Relaxed structures: P63/mmc Co(0001) on P6/mmm ThNi2(0001)

3 cells of Co(0001) on 1 of ThNi2(0001), with [01-10] along [11-20]; the film is strained by −4.8% and −4.8% in the plane and +5.3% along its normal. The learned potential PET-MAD placed the film on the substrate, for up to three pairs of terminations. DFT then relaxed up to 6 Å on each side of the interface, with the rest of the substrate held and the rest of the film rigid, and the same atoms of each slab alone.

The interface (18 Co, 8 Ni and 4 Th atoms), relaxed in r2SCAN+rVV10:
30
Lattice="4.0658 0 0 -2.0329 3.521 0 0 0 38.4" pbc="T T F"
Th -2.027 3.518 6.665
Ni 2.042 1.171 8.204
Ni 0.008 2.344 8.214
Th 2.025 3.518 10.23
Ni 2.033 1.174 12.034
Ni 0 2.347 12.034
Th 0 0 13.913
Ni 2.032 1.174 15.742
Ni -0.001 2.348 15.742
Th 2.033 3.516 17.65
Ni 2.034 1.168 19.262
Ni 0.003 2.34 19.262
Co 0.674 1.153 21.278
Co 2.707 2.353 21.276
Co 0.696 3.514 21.276
Co -0.673 1.167 23.33
Co 1.36 2.339 23.331
Co -0.672 3.513 23.33
Co 0.683 1.166 25.393
Co 2.716 2.338 25.393
Co 0.681 3.512 25.393
Co 3.392 1.165 27.453
Co 1.359 2.338 27.453
Co -0.674 3.512 27.453
Co 0.682 1.165 29.561
Co 2.715 2.338 29.561
Co 0.682 3.512 29.561
Co 3.392 1.165 31.668
Co 1.359 2.338 31.668
Co -0.674 3.512 31.668

The slab of P6/mmm ThNi2(0001) alone (8 Ni and 4 Th atoms), relaxed in r2SCAN+rVV10:
12
Lattice="4.0658 0 0 -2.0329 3.521 0 0 0 25.92" pbc="T T F"
Th -2.027 3.518 6.602
Ni 2.042 1.171 8.141
Ni 0.008 2.344 8.151
Th 2.025 3.518 10.166
Ni 2.033 1.174 11.97
Ni 0 2.347 11.97
Th 0 0 13.849
Ni 2.036 1.174 15.651
Ni 0.002 2.348 15.652
Th 2.032 3.52 17.653
Ni 2.028 1.17 19.33
Ni -0.001 2.341 19.329

The strained slab of P63/mmc Co(0001) alone (18 Co atoms), relaxed in r2SCAN+rVV10:
18
Lattice="4.0658 0 0 -2.0329 3.521 0 0 0 24" pbc="T T F"
Co 0.673 1.159 6.908
Co 2.705 2.332 6.908
Co 0.673 3.506 6.908
Co 3.385 1.162 8.914
Co 1.352 2.335 8.914
Co -0.681 3.509 8.914
Co 0.676 1.164 11.009
Co 2.709 2.338 11.009
Co 0.676 3.512 11.009
Co 3.388 1.167 13.054
Co 1.355 2.34 13.054
Co -0.678 3.514 13.054
Co 0.678 1.167 15.161
Co 2.711 2.34 15.161
Co 0.678 3.514 15.161
Co 3.388 1.167 17.269
Co 1.355 2.34 17.269
Co -0.678 3.514 17.269

The interface (18 Co, 8 Ni and 4 Th atoms), relaxed in r2SCAN+rVV10:
30
Lattice="4.0658 0 0 -2.0329 3.521 0 0 0 40.32" pbc="T T F"
Ni 2.038 1.166 7.3
Ni 0.006 2.34 7.299
Th -2.025 3.519 8.991
Ni 2.037 1.17 10.959
Ni 0.003 2.343 10.959
Th 0 0 12.767
Ni 2.033 1.174 14.647
Ni 0 2.347 14.647
Th 2.025 3.519 16.466
Ni 2.017 1.168 18.304
Ni -0.012 2.341 18.301
Th 2.015 3.51 20.136
Co 3.201 1.404 22.517
Co 1.215 0.214 22.618
Co 1.161 2.531 22.61
Co 3.884 0.223 24.572
Co 1.862 1.393 24.677
Co -0.182 2.558 24.678
Co 1.175 0.212 26.701
Co 3.215 1.382 26.726
Co 1.182 2.564 26.704
Co 3.89 0.211 28.77
Co 1.857 1.385 28.77
Co -0.176 2.558 28.77
Co 1.18 0.211 30.877
Co 3.213 1.385 30.877
Co 1.18 2.558 30.877
Co 3.89 0.211 32.985
Co 1.857 1.385 32.985
Co -0.176 2.558 32.985

The slab of P6/mmm ThNi2(0001) alone (8 Ni and 4 Th atoms), relaxed in r2SCAN+rVV10:
12
Lattice="4.0658 0 0 -2.0329 3.521 0 0 0 25.92" pbc="T T F"
Ni 2.038 1.166 6.605
Ni 0.006 2.34 6.603
Th -2.025 3.519 8.295
Ni 2.037 1.17 10.263
Ni 0.003 2.343 10.263
Th 0 0 12.072
Ni 2.033 1.174 13.951
Ni 0 2.347 13.951
Th 4.061 0.002 15.801
Ni 2.031 1.176 17.815
Ni -0.002 2.35 17.816
Th 0.001 0.002 19.343
